Relaxed point defects in HfSb2O7 (C2/c)

Each is one defect in a periodic cell, named by the atoms that it adds and removes. Nearby atoms may have rearranged, and its site needn't be the most stable one. Unless it was free, the lattice is the bulk crystal's, which may come from another functional.

Sb in place of one O atom (Hf8O55Sb17, charge +5), loosely relaxed in r2SCAN:
80
Lattice="-8.7855 -2.4098 5.339 -8.9395 -2.4098 -5.7365 0.077 -9.6392 5.5378" pbc="T T T"
O -8.927 -2.757 -4.345
Sb -10.612 -3.634 -4.085
O -6.416 -2.653 -2.979
O -10.158 -4.484 -2.426
Sb -7.17 -6.016 -1.872
Sb -10.6 -6.068 -1.46
O -8.858 -6.884 -1.362
O -12.513 -5.379 -1.35
O -3.584 -2.79 -1.162
O -7.694 -4.655 -0.572
O -15.248 -4.543 -0.388
Hf -13.272 -8.338 -0.307
Hf -13.306 -3.803 -0.305
O -6.293 -2.102 -0.27
O -11.363 -7.549 -0.158
O -6.307 -6.991 -0.166
O -10.186 -5.132 0.282
O -10.01 -9.943 0.411
O -14.056 -6.732 0.741
Sb -16.046 -6.071 0.73
Sb -6.86 -8.642 0.816
Sb -7.071 -3.534 0.841
O -5.204 -4.385 0.887
O -8.828 -2.828 1.21
O -12.646 -9.283 1.433
Sb -10.624 -3.46 1.405
Sb -9.081 -6.228 1.522
O -12.444 -4.394 1.453
Sb -10.818 -8.672 1.554
O -3.62 -6.802 1.626
O -3.601 -1.982 1.596
O -16.443 -7.615 1.82
O -7.667 -9.901 1.983
O -7.476 -5.201 2.027
O -15.2 -9.993 2.43
O -11.346 -11.732 2.54
Hf -13.328 -10.962 2.54
Hf -13.343 -5.952 2.514
O -6.3 -7.546 2.562
O -11.377 -6.988 2.561
Hf -4.374 -3.62 2.574
O -6.303 -2.758 2.56
Hf -4.377 -8.363 2.747
O -2.48 -4.572 2.691
O -9.993 -4.803 2.757
O -10.05 -9.24 3.183
O -1.195 -6.845 3.362
O -14.04 -12.58 3.539
O -14.064 -7.629 3.529
Sb -7.126 -10.74 3.665
O -5.176 -10.053 3.679
O -8.82 -6.795 3.666
O -5.131 -5.298 3.661
Sb -6.981 -6.04 3.814
O -8.782 -11.682 3.944
Sb -10.502 -10.847 4.21
O -12.434 -10.067 4.168
Sb -10.567 -6.028 4.317
O -16.399 -11.687 4.543
Sb -1.608 -8.356 4.47
O -3.544 -7.647 4.454
O -7.539 -9.219 4.765
O -7.516 -4.486 4.769
Hf -13.194 -8.46 5.22
O -11.332 -12.399 5.253
O -11.291 -7.566 5.329
Hf -4.316 -10.748 5.408
O -6.214 -6.952 5.403
O -2.412 -9.902 5.535
O -9.953 -5.137 5.849
O -10.068 -10.117 5.928
O -13.829 -11.709 6.301
O -5.146 -9.242 6.496
Sb -7.079 -8.512 6.487
O -8.78 -7.609 6.686
Sb -10.439 -8.554 6.983
O -7.506 -10.072 7.534
O -11.279 -11.76 8.165
Sb -7.062 -10.875 9.209
O -8.761 -11.732 9.502

Sb in place of one O atom (Hf8O55Sb17, charge +7), loosely relaxed in r2SCAN:
80
Lattice="-8.7855 -2.4098 5.339 -8.9395 -2.4098 -5.7365 0.077 -9.6392 5.5378" pbc="T T T"
O -8.946 -3.009 -3.899
O -7.702 -5 -3.162
O -6.386 -2.691 -2.947
O -10.495 -4.57 -2.588
Sb -7.002 -6.261 -1.789
Sb -8.862 -3.968 -1.833
O -8.946 -6.277 -1.473
Sb -10.867 -6.109 -1.277
O -12.662 -5.259 -1.278
O -3.672 -2.885 -1.13
O -7.605 -9.106 -0.816
O -7.406 -4.427 -0.696
O -15.378 -4.484 -0.329
O -10.232 -4.444 -0.201
Hf -13.575 -3.721 -0.191
O -6.402 -2.073 -0.179
O -11.507 -7.484 -0.108
O -6.311 -6.923 -0.092
Hf -4.518 -1.267 -0.124
Hf -4.406 -5.964 -0.046
O -10.122 -10.026 0.406
O -1.335 -2.809 0.587
Sb -15.995 -6.078 0.697
O -14.144 -6.813 0.774
O -5.217 -4.316 0.936
Sb -7.212 -8.456 0.963
O -8.903 -7.52 1.074
Sb -7.119 -3.534 1.077
O -8.876 -2.743 1.184
Sb -10.558 -8.453 1.416
O -12.35 -4.374 1.372
Sb -1.852 -1.201 1.439
O -12.475 -9.242 1.472
O -3.628 -6.76 1.658
Sb -10.49 -3.654 1.688
O -3.729 -1.868 1.667
O -7.627 -10.063 1.948
O -7.605 -5.141 1.999
O -15.148 -10.007 2.334
Hf -13.238 -10.995 2.431
O -11.33 -6.915 2.547
Hf -13.219 -6.087 2.493
O -6.35 -7.536 2.586
O -11.285 -11.755 2.652
Hf -4.426 -8.369 2.662
Hf -4.474 -3.64 2.707
O -6.33 -2.662 2.691
O -2.568 -4.549 2.78
O -9.891 -9.104 3.093
O -9.989 -4.502 3.254
O -1.186 -6.779 3.384
O -14 -7.728 3.498
O -14.056 -12.504 3.579
Sb -7.01 -10.715 3.627
O -5.146 -10.042 3.688
Sb -7.155 -5.969 3.679
O -5.231 -5.256 3.759
O -8.827 -11.687 4.048
O -8.797 -6.906 3.958
Sb -10.528 -10.504 4.106
O -12.462 -10.075 4.195
Sb -10.493 -6.075 4.256
Sb -1.669 -8.318 4.429
O -3.591 -7.622 4.395
O -7.686 -9.322 4.729
O -7.665 -4.499 4.868
O -11.265 -7.611 5.324
O -6.36 -6.954 5.366
O -2.53 -9.875 5.46
Hf -4.489 -6.166 5.518
O -10.171 -10.192 5.937
O -13.988 -11.641 6.299
O -5.177 -9.191 6.426
Sb -7.126 -8.532 6.389
O -8.788 -7.614 6.763
Sb -10.47 -8.515 7.011
O -7.542 -10.053 7.485
O -11.272 -11.716 8.068
Sb -7.132 -10.706 9.219
O -8.771 -11.662 9.574

Sb in place of one O atom (Hf8O55Sb17, charge -1), loosely relaxed in r2SCAN:
80
Lattice="-8.7855 -2.4098 5.339 -8.9395 -2.4098 -5.7365 0.077 -9.6392 5.5378" pbc="T T T"
O -8.948 -2.804 -4.309
Sb -10.655 -3.663 -4.116
O -6.44 -2.719 -2.953
O -10.148 -4.481 -2.456
Sb -7.182 -6.074 -1.844
Sb -10.716 -6.022 -1.479
O -8.945 -6.872 -1.391
O -12.553 -5.179 -1.424
O -3.54 -2.674 -1.16
O -6.091 -2.058 -0.52
O -11.515 -7.472 -0.435
O -6.1 -7.018 -0.427
O -7.754 -4.866 -0.37
O -15.278 -4.492 -0.297
Hf -13.41 -3.664 -0.346
Hf -13.219 -8.41 -0.218
O -10.36 -5.092 0.225
O -10.109 -10.092 0.357
Sb -7.173 -8.56 0.818
O -14.056 -6.773 0.808
Sb -16.023 -6.06 0.803
O -5.02 -4.411 0.867
Sb -7.19 -3.286 0.868
Sb -8.772 -6.045 1.164
O -9.107 -2.849 1.183
O -12.606 -4.359 1.439
O -12.441 -9.228 1.487
Sb -10.803 -3.535 1.457
Sb -10.461 -8.584 1.562
O -3.613 -6.762 1.563
O -3.634 -1.95 1.554
O -16.488 -7.599 1.897
O -7.593 -10.106 1.956
O -7.37 -5.035 2.21
O -15.178 -9.979 2.37
Hf -13.234 -10.843 2.545
O -11.341 -11.784 2.559
Hf -4.463 -8.285 2.638
Hf -13.322 -5.957 2.573
O -2.471 -4.502 2.616
Hf -4.433 -3.654 2.575
O -6.223 -7.456 2.817
O -10.049 -4.792 2.758
O -11.61 -7.051 2.869
O -6.132 -2.688 2.868
O -9.942 -9.413 3.225
O -1.226 -6.864 3.312
O -14.052 -12.404 3.546
O -14.185 -7.53 3.514
Sb -7.075 -10.744 3.641
O -5.156 -9.955 3.603
O -8.783 -6.803 3.787
O -5.102 -5.229 3.79
Sb -6.99 -5.99 3.875
O -8.699 -11.743 4.092
O -12.335 -10.048 4.175
Sb -10.532 -6.027 4.236
Sb -10.451 -10.905 4.268
O -16.462 -11.733 4.444
Sb -1.641 -8.382 4.414
O -3.585 -7.671 4.435
O -7.506 -9.243 4.781
O -7.528 -4.455 4.873
Hf -13.139 -8.359 5.111
O -11.444 -12.34 5.286
Hf -4.282 -10.666 5.323
O -11.173 -7.571 5.332
O -2.36 -9.951 5.487
O -6.251 -6.897 5.499
O -9.983 -5.161 5.833
O -10.05 -10.106 5.969
O -14.008 -11.61 6.273
O -5.071 -9.164 6.484
Sb -7.029 -8.515 6.478
O -8.729 -7.652 6.77
Sb -10.45 -8.512 6.957
O -7.384 -10.161 7.443
O -11.38 -11.775 8.207
Sb -7.058 -10.875 9.215
O -8.772 -11.741 9.402

Sb in place of one O atom (Hf8O55Sb17, charge -3), loosely relaxed in r2SCAN:
80
Lattice="-8.7855 -2.4098 5.339 -8.9395 -2.4098 -5.7365 0.077 -9.6392 5.5378" pbc="T T T"
O -8.902 -2.76 -4.347
Sb -10.602 -3.602 -4.01
O -6.519 -2.798 -2.883
O -10.129 -4.417 -2.362
Sb -7.142 -6.027 -1.868
O -8.891 -6.843 -1.49
Sb -10.638 -5.984 -1.405
O -12.535 -5.193 -1.421
O -3.635 -2.7 -1.157
O -7.646 -4.617 -0.6
O -11.455 -7.444 -0.384
O -15.278 -4.566 -0.43
O -6.268 -6.957 -0.328
Hf -13.353 -3.64 -0.283
O -6.195 -2.07 -0.277
Hf -13.197 -8.35 -0.184
O -10.304 -5.006 0.239
O -10.009 -9.916 0.349
O -1.216 -2.678 0.648
O -14.131 -6.77 0.77
Sb -16.023 -6.081 0.76
Sb -6.883 -3.545 0.803
Sb -7.262 -8.616 0.869
O -5.052 -4.337 0.85
O -8.553 -2.807 1.148
O -12.427 -9.34 1.41
Sb -8.891 -6.114 1.423
O -12.707 -4.352 1.415
Sb -10.447 -3.299 1.462
Sb -10.543 -8.486 1.627
O -3.663 -6.893 1.634
O -3.633 -1.875 1.579
O -16.494 -7.639 1.832
O -7.639 -10.16 2.024
O -7.198 -5.073 2.064
Hf -13.256 -10.981 2.426
O -15.163 -9.982 2.361
O -11.746 -7.052 2.488
Hf -13.284 -5.902 2.533
O -11.302 -11.691 2.551
Hf -4.302 -3.524 2.586
O -6.205 -2.7 2.566
Hf -4.427 -8.472 2.662
O -9.835 -4.792 2.672
O -2.443 -4.494 2.668
O -6.037 -7.456 2.833
O -10.075 -9.262 3.345
O -1.254 -6.932 3.304
O -14.083 -12.518 3.449
O -2.896 -9.624 3.526
O -14.107 -7.59 3.522
O -8.477 -6.838 3.455
O -5.332 -10.073 3.625
Sb -7.174 -10.846 3.712
Sb -6.817 -5.968 3.803
O -5.034 -5.109 3.787
O -8.856 -11.733 4.042
O -12.505 -10.046 4.098
Sb -10.566 -10.848 4.253
O -3.617 -7.523 4.436
Sb -10.409 -6.08 4.351
O -16.418 -11.778 4.465
Sb -1.709 -8.348 4.537
O -7.595 -9.293 4.799
O -7.557 -4.514 4.818
O -11.555 -12.318 5.046
Hf -4.133 -10.626 5.17
Hf -13.23 -8.499 5.163
O -11.375 -7.713 5.458
O -6.226 -6.881 5.49
O -2.387 -9.775 5.806
O -10.145 -10.208 6.024
O -14.069 -11.622 6.261
O -5.141 -9.203 6.396
Sb -7.057 -8.492 6.446
O -8.812 -7.674 6.647
Sb -10.518 -8.564 6.984
O -7.489 -10.045 7.494
Sb -7.082 -10.897 9.161
O -8.851 -11.72 9.372

Sb in place of one O atom (Hf8O55Sb17, charge +2, atomic moments summing to 0.9 μB), loosely relaxed in r2SCAN:
80
Lattice="-8.7855 -2.4098 5.339 -8.9395 -2.4098 -5.7365 0.077 -9.6392 5.5378" pbc="T T T"
O -8.928 -2.787 -4.345
Sb -10.626 -3.655 -4.114
O -6.425 -2.7 -2.941
O -10.136 -4.493 -2.456
Sb -7.145 -6.043 -1.858
Sb -10.665 -6.044 -1.481
O -12.538 -5.214 -1.415
O -8.885 -6.854 -1.349
O -3.59 -2.727 -1.144
O -11.49 -7.48 -0.398
O -6.15 -7.007 -0.372
O -7.723 -4.791 -0.413
O -15.243 -4.554 -0.394
Hf -13.233 -8.416 -0.252
Hf -13.364 -3.69 -0.309
O -6.303 -2.127 -0.25
O -10.257 -5.146 0.257
O -10.1 -10.052 0.388
Sb -7.097 -8.556 0.818
O -14.066 -6.769 0.775
Sb -16.019 -6.073 0.767
O -5.189 -4.378 0.887
Sb -7.061 -3.535 0.891
O -8.839 -2.854 1.188
Sb -8.883 -6.264 1.288
O -12.493 -4.358 1.431
Sb -10.631 -3.514 1.419
O -12.494 -9.233 1.48
Sb -10.589 -8.585 1.569
O -3.638 -6.781 1.601
O -3.615 -1.986 1.591
O -16.477 -7.598 1.878
O -7.601 -10.039 1.985
O -7.415 -5.134 2.118
O -15.18 -9.981 2.385
Hf -13.273 -10.9 2.528
Hf -13.299 -5.957 2.511
O -11.345 -11.779 2.554
O -2.48 -4.521 2.621
Hf -4.376 -3.641 2.608
O -6.287 -2.733 2.573
Hf -4.431 -8.386 2.68
O -9.987 -4.81 2.736
O -6.183 -7.476 2.794
O -11.549 -7.01 2.769
O -10.005 -9.328 3.234
O -1.23 -6.843 3.34
O -14.05 -12.514 3.51
O -14.121 -7.548 3.529
Sb -7.129 -10.776 3.67
O -5.176 -10.085 3.677
O -8.792 -6.802 3.652
O -5.125 -5.2 3.768
Sb -6.974 -6.02 3.865
O -8.764 -11.749 4.018
Sb -10.478 -10.88 4.235
O -12.392 -10.084 4.187
Sb -10.557 -6.028 4.241
Sb -1.631 -8.376 4.435
O -3.582 -7.693 4.43
O -16.438 -11.742 4.491
O -7.518 -9.248 4.778
O -7.55 -4.483 4.827
Hf -13.16 -8.433 5.158
O -11.344 -12.381 5.29
O -11.241 -7.563 5.332
Hf -4.315 -10.748 5.406
O -2.416 -9.944 5.508
O -6.247 -6.913 5.486
O -9.982 -5.159 5.818
O -10.065 -10.132 5.959
O -13.978 -11.641 6.273
O -5.111 -9.202 6.49
Sb -7.061 -8.511 6.483
O -8.766 -7.629 6.716
Sb -10.453 -8.543 6.961
O -7.474 -10.099 7.487
O -11.281 -11.777 8.149
Sb -7.071 -10.872 9.194
O -8.775 -11.748 9.432

Sb in place of one O atom (Hf8O55Sb17, charge +4, atomic moments summing to 0.8 μB), loosely relaxed in r2SCAN:
80
Lattice="-8.7855 -2.4098 5.339 -8.9395 -2.4098 -5.7365 0.077 -9.6392 5.5378" pbc="T T T"
O -8.92 -2.771 -4.345
Sb -10.612 -3.632 -4.074
O -6.417 -2.689 -2.966
O -10.137 -4.491 -2.424
Sb -7.149 -6.008 -1.871
Sb -10.608 -6.061 -1.445
O -8.849 -6.86 -1.321
O -12.499 -5.311 -1.349
O -3.589 -2.77 -1.152
O -7.656 -4.567 -0.664
O -15.242 -4.573 -0.408
Hf -13.28 -8.381 -0.298
O -6.251 -6.963 -0.269
Hf -13.343 -3.74 -0.291
O -11.399 -7.527 -0.188
O -6.286 -2.094 -0.246
O -10.145 -5.143 0.299
O -10.01 -9.919 0.389
O -14.056 -6.752 0.748
Sb -16.035 -6.085 0.73
Sb -7.038 -8.586 0.807
Sb -7.069 -3.556 0.83
O -5.198 -4.392 0.908
O -8.818 -2.842 1.222
O -12.611 -9.288 1.441
O -12.444 -4.381 1.439
Sb -10.613 -3.477 1.409
Sb -10.792 -8.637 1.553
O -3.616 -6.806 1.619
Sb -9.104 -6.301 1.56
O -3.6 -1.976 1.595
O -16.446 -7.633 1.811
O -7.614 -10.007 1.981
O -7.489 -5.256 1.984
O -15.198 -9.994 2.413
O -11.341 -11.737 2.548
Hf -13.337 -5.949 2.511
Hf -13.335 -10.951 2.555
O -11.428 -6.986 2.613
Hf -4.376 -3.594 2.607
O -6.325 -2.788 2.56
Hf -4.406 -8.401 2.691
O -6.228 -7.507 2.703
O -2.484 -4.556 2.692
O -9.997 -4.814 2.772
O -10.033 -9.25 3.176
O -1.2 -6.837 3.36
O -14.023 -12.609 3.497
O -14.034 -7.616 3.506
Sb -7.121 -10.766 3.675
O -5.16 -10.088 3.666
O -8.821 -6.794 3.673
O -5.131 -5.227 3.71
Sb -6.963 -6.037 3.823
O -8.785 -11.696 3.981
Sb -10.495 -10.843 4.214
O -12.414 -10.073 4.172
Sb -10.581 -6.019 4.327
O -3.565 -7.663 4.431
O -16.371 -11.723 4.474
Sb -1.623 -8.353 4.459
O -7.513 -9.221 4.759
O -7.55 -4.495 4.767
Hf -13.199 -8.458 5.215
O -11.335 -12.382 5.276
O -11.281 -7.563 5.333
Hf -4.313 -10.731 5.41
O -6.234 -6.924 5.45
O -2.406 -9.896 5.544
O -10.055 -10.101 5.926
O -9.963 -5.143 5.864
O -13.94 -11.658 6.266
O -5.131 -9.219 6.491
Sb -7.079 -8.514 6.486
O -8.781 -7.615 6.698
Sb -10.45 -8.547 6.984
O -7.488 -10.099 7.498
O -11.27 -11.77 8.163
Sb -7.073 -10.9 9.186
O -8.781 -11.741 9.489

Sb in place of one O atom (Hf8O55Sb17, charge +6, atomic moments summing to 0.8 μB), loosely relaxed in r2SCAN:
80
Lattice="-8.7855 -2.4098 5.339 -8.9395 -2.4098 -5.7365 0.077 -9.6392 5.5378" pbc="T T T"
O -8.945 -3.022 -3.917
O -7.682 -4.999 -3.172
O -6.357 -2.681 -2.979
O -10.52 -4.535 -2.562
Sb -8.848 -3.968 -1.873
Sb -7.006 -6.264 -1.782
O -8.952 -6.311 -1.528
O -12.662 -5.267 -1.267
Sb -10.858 -6.114 -1.233
O -3.674 -2.875 -1.153
O -7.596 -9.104 -0.818
O -7.425 -4.457 -0.696
O -15.376 -4.477 -0.338
O -10.186 -4.509 -0.168
Hf -13.567 -3.715 -0.195
O -6.385 -2.085 -0.184
O -11.487 -7.499 -0.069
O -6.335 -6.91 -0.072
Hf -4.517 -1.244 -0.142
Hf -4.396 -5.965 -0.045
O -10.134 -10.056 0.415
O -1.306 -2.781 0.583
Sb -15.99 -6.072 0.688
O -14.141 -6.811 0.757
O -5.238 -4.336 0.949
Sb -7.216 -8.456 0.963
O -8.926 -7.568 1.127
Sb -7.119 -3.542 1.064
O -8.876 -2.739 1.168
O -12.345 -4.381 1.363
Sb -1.878 -1.182 1.428
O -12.502 -9.222 1.471
Sb -10.562 -8.53 1.504
O -3.736 -1.949 1.607
O -3.616 -6.757 1.657
Sb -10.491 -3.652 1.671
O -7.641 -10.054 1.948
O -7.621 -5.14 2.002
O -15.16 -9.998 2.33
Hf -13.237 -10.962 2.439
O -11.364 -11.767 2.455
Hf -13.213 -6.102 2.486
O -6.348 -7.533 2.583
O -11.326 -6.946 2.58
Hf -4.42 -8.359 2.651
Hf -4.471 -3.621 2.696
O -6.34 -2.666 2.686
O -2.564 -4.524 2.806
O -10.014 -9.252 3.192
O -9.991 -4.508 3.234
O -1.2 -6.728 3.436
O -14.013 -7.711 3.505
O -14.049 -12.52 3.568
Sb -7.012 -10.72 3.617
O -5.143 -10.046 3.659
Sb -7.155 -5.972 3.677
O -5.229 -5.255 3.744
O -8.741 -11.716 4.036
O -8.804 -6.908 3.964
O -12.559 -10.038 4.185
Sb -10.608 -10.663 4.283
Sb -10.499 -6.064 4.264
Sb -1.667 -8.31 4.421
O -3.595 -7.628 4.391
O -7.631 -9.295 4.712
O -7.651 -4.486 4.85
O -2.521 -9.913 5.38
O -11.288 -7.551 5.371
O -6.348 -6.936 5.363
Hf -4.471 -6.144 5.499
O -10.03 -10.024 6.001
O -13.99 -11.639 6.295
O -5.175 -9.19 6.423
Sb -7.123 -8.517 6.385
O -8.753 -7.557 6.797
Sb -10.447 -8.448 7.05
O -7.54 -10.037 7.486
O -11.265 -11.698 8.033
Sb -7.119 -10.701 9.21
O -8.768 -11.647 9.552

Sb in place of one Hf atom (Hf7O56Sb17, charge +1), relaxed in r2SCAN:
80
Lattice="-8.7855 -2.4098 5.339 -8.9395 -2.4098 -5.7365 0.077 -9.6392 5.5378" pbc="T T T"
O -8.906 -2.784 -4.351
Sb -10.616 -3.647 -4.096
O -6.383 -2.725 -2.935
O -10.195 -4.44 -2.402
Sb -7.185 -6.009 -1.839
O -8.887 -6.867 -1.578
Sb -10.575 -5.982 -1.32
O -12.587 -5.198 -1.309
O -3.675 -2.842 -1.15
O -7.598 -4.468 -0.756
O -15.134 -4.502 -0.358
Sb -13.294 -3.614 -0.3
O -11.398 -7.513 -0.231
O -6.329 -6.946 -0.172
O -6.342 -2.112 -0.18
Hf -4.434 -6.032 -0.089
Hf -4.433 -1.205 -0.102
O -10.128 -9.991 0.352
O -10.167 -5.181 0.367
O -14.059 -6.804 0.739
Sb -16 -6.086 0.748
Sb -7.151 -8.477 0.917
O -5.201 -4.372 0.929
Sb -7.156 -3.645 0.914
O -8.84 -7.592 1.174
O -8.86 -2.773 1.17
O -12.491 -9.189 1.429
Sb -10.542 -8.451 1.435
O -12.563 -4.362 1.381
Sb -10.555 -3.638 1.445
O -3.637 -6.785 1.646
O -3.627 -1.972 1.63
O -16.421 -7.624 1.819
O -7.532 -10.02 1.997
O -7.557 -5.178 2.011
Hf -13.236 -10.813 2.447
O -15.156 -9.95 2.396
O -11.344 -11.734 2.53
O -11.357 -6.919 2.539
Hf -13.277 -6.058 2.489
O -6.287 -7.543 2.561
Hf -4.391 -3.619 2.641
O -6.294 -2.708 2.596
Hf -4.397 -8.429 2.693
O -2.501 -4.507 2.772
O -10.09 -9.246 3.116
O -10.127 -4.45 3.117
O -1.229 -6.873 3.321
O -14.021 -7.681 3.506
O -13.947 -12.507 3.555
Sb -7.111 -10.812 3.692
O -5.161 -10.078 3.702
Sb -7.103 -5.978 3.687
O -5.15 -5.265 3.687
O -8.821 -11.675 3.948
O -8.801 -6.846 3.95
Sb -10.512 -10.784 4.188
O -12.453 -10.065 4.195
Sb -10.509 -5.989 4.216
Sb -1.633 -8.404 4.419
O -3.587 -7.678 4.404
O -16.342 -11.687 4.568
O -7.521 -9.276 4.78
O -7.487 -4.429 4.779
O -11.379 -12.366 5.293
O -11.318 -7.525 5.327
O -6.256 -6.935 5.344
Hf -4.354 -6.018 5.423
O -2.446 -9.937 5.512
O -10.085 -10.029 5.893
O -10.052 -5.184 5.891
O -13.925 -11.67 6.245
O -5.113 -9.206 6.482
Sb -7.064 -8.471 6.456
O -8.771 -7.612 6.723
Sb -10.47 -8.48 6.986
O -7.444 -10.011 7.554
O -11.279 -11.753 8.077
Sb -7.019 -10.823 9.226
O -8.714 -11.686 9.504

Sb in place of one Hf atom (Hf7O56Sb17, charge -1), loosely relaxed in r2SCAN:
80
Lattice="-8.7855 -2.4098 5.339 -8.9395 -2.4098 -5.7365 0.077 -9.6392 5.5378" pbc="T T T"
O -8.947 -2.793 -4.347
Sb -10.642 -3.658 -4.079
O -6.369 -2.702 -2.963
O -10.2 -4.451 -2.397
Sb -7.168 -5.978 -1.86
O -8.87 -6.85 -1.602
Sb -10.578 -6.006 -1.32
O -12.521 -5.426 -1.338
O -3.671 -2.856 -1.112
O -7.601 -9.266 -0.756
O -7.588 -4.439 -0.778
O -15.314 -4.551 -0.438
Hf -13.294 -8.389 -0.31
Sb -13.293 -3.615 -0.302
O -11.36 -7.559 -0.214
O -6.366 -6.9 -0.19
O -6.326 -2.114 -0.191
Hf -4.432 -1.205 -0.102
O -10.139 -10.021 0.375
O -10.127 -5.194 0.353
O -1.295 -2.786 0.571
O -14.06 -6.768 0.733
Sb -16.024 -6.051 0.703
Sb -7.148 -8.454 0.916
O -5.19 -4.414 0.916
Sb -7.124 -3.667 0.911
O -8.856 -7.609 1.199
O -8.812 -2.793 1.204
O -12.509 -9.193 1.429
Sb -10.559 -8.48 1.456
Sb -10.512 -3.664 1.475
O -3.611 -6.782 1.645
O -12.405 -4.391 1.559
O -3.647 -1.972 1.641
O -16.414 -7.581 1.807
O -7.527 -10.009 1.994
O -7.556 -5.2 1.998
O -15.159 -9.929 2.383
Hf -13.261 -10.856 2.464
Hf -13.251 -6.013 2.472
O -11.357 -11.758 2.561
O -6.319 -7.521 2.615
O -11.353 -6.939 2.552
O -6.299 -2.726 2.559
Hf -4.383 -8.425 2.672
O -2.468 -4.529 2.717
Hf -4.403 -3.626 2.659
O -10.098 -9.287 3.128
O -10.058 -4.46 3.16
O -1.232 -6.849 3.335
O -14.111 -12.475 3.372
O -14.003 -7.676 3.506
Sb -7.086 -10.801 3.675
O -5.14 -10.078 3.692
Sb -7.119 -6.003 3.684
O -5.176 -5.268 3.687
O -8.78 -11.667 3.943
O -8.82 -6.874 3.958
Sb -10.488 -10.819 4.233
O -12.452 -10.101 4.202
Sb -10.516 -5.998 4.225
Sb -1.663 -8.382 4.423
O -3.597 -7.636 4.417
O -7.492 -9.263 4.762
O -7.539 -4.488 4.782
Hf -13.218 -8.481 5.245
O -11.323 -7.54 5.301
O -11.196 -12.317 5.375
O -6.251 -6.919 5.37
O -2.461 -9.935 5.525
O -10.033 -9.971 5.889
O -13.991 -11.446 6.274
O -5.117 -9.192 6.444
Sb -7.057 -8.461 6.447
O -8.753 -7.584 6.713
Sb -10.452 -8.456 6.987
O -7.517 -9.999 7.512
O -11.273 -11.734 8.114
Sb -7.061 -10.795 9.196
O -8.76 -11.666 9.469
